Relaxed structures from a DFT study of the 180° domain wall on (010) in polar orthorhombic (Pca21) HfO2

They can include metastable forms and reference structures, such as a clean host or a free molecule. Learned potentials proposed many of the starting structures, and made any amorphous part.

The unit cell (HfO2), relaxed in r2SCAN+rVV10:
{"group": "Pca2_1", "cell": {"a": 5.284, "b": 5.068, "c": 5.013}, "sites": [["Hf", "4a", 0.0322, 0.7666, 0.997], ["O", "4a", 0.1327, 0.57, 0.6357], ["O", "4a", 0.2306, 0.0377, 0.2472]]}

The unit cell (HfO2), relaxed in LDA:
{"group": "Pca2_1", "cell": {"a": 5.234, "b": 5.027, "c": 4.964}, "sites": [["Hf", "4a", 0.0325, 0.7672, 0.9984], ["O", "4a", 0.1322, 0.5715, 0.6353], ["O", "4a", 0.2329, 0.039, 0.2463]]}

The unit cell (HfO2), relaxed in HSE06:
{"group": "Pca2_1", "cell": {"a": 5.297, "b": 5.084, "c": 5.034}, "sites": [["Hf", "4a", 0.0323, 0.7656, 0.9943], ["O", "4a", 0.1357, 0.5663, 0.6396], ["O", "4a", 0.2272, 0.0342, 0.246]]}

The unit cell (HfO2), relaxed in r2SCAN:
{"group": "Pca2_1", "cell": {"a": 5.299, "b": 5.08, "c": 5.03}, "sites": [["Hf", "4a", 0.0321, 0.766, 0.9956], ["O", "4a", 0.1343, 0.5676, 0.6381], ["O", "4a", 0.2279, 0.0357, 0.2463]]}

The unit cell (HfO2), relaxed in PBEsol:
{"group": "Pca2_1", "cell": {"a": 5.28, "b": 5.068, "c": 5.011}, "sites": [["Hf", "4a", 0.0325, 0.7666, 0.9972], ["O", "4a", 0.1333, 0.5696, 0.6369], ["O", "4a", 0.2304, 0.0375, 0.246]]}
